Relaxed crystal structures

In2GaP3 (I-4m2), relaxed in r2SCAN:
{"group": "I-4m2", "cell": {"a": 4.058, "c": 17.367}, "sites": [["In", "4e", 0, 0, 0.3375], ["Ga", "2a", 0, 0, 0], ["P", "2c", 0, 0.5, 0.25], ["P", "4f", 0, 0.5, 0.5743]]}

In2AlAs3 (I-4m2), relaxed in r2SCAN:
{"group": "I-4m2", "cell": {"a": 4.211, "c": 17.901}, "sites": [["In", "4e", 0, 0, 0.3374], ["Al", "2a", 0, 0, 0], ["As", "2c", 0, 0.5, 0.25], ["As", "4f", 0, 0.5, 0.5742]]}

In2AlSb3 (I-4m2), relaxed in r2SCAN:
{"group": "I-4m2", "cell": {"a": 4.539, "c": 19.297}, "sites": [["In", "4e", 0, 0, 0.3365], ["Al", "2a", 0, 0, 0], ["Sb", "2c", 0, 0.5, 0.25], ["Sb", "4f", 0, 0.5, 0.5761]]}

Ga2AlSb3 (I-4m2), relaxed in r2SCAN:
{"group": "I-4m2", "cell": {"a": 4.347, "c": 18.442}, "sites": [["Ga", "4e", 0, 0, 0.3328], ["Al", "2a", 0, 0, 0], ["Sb", "2c", 0, 0.5, 0.25], ["Sb", "4f", 0, 0.5, 0.5839]]}
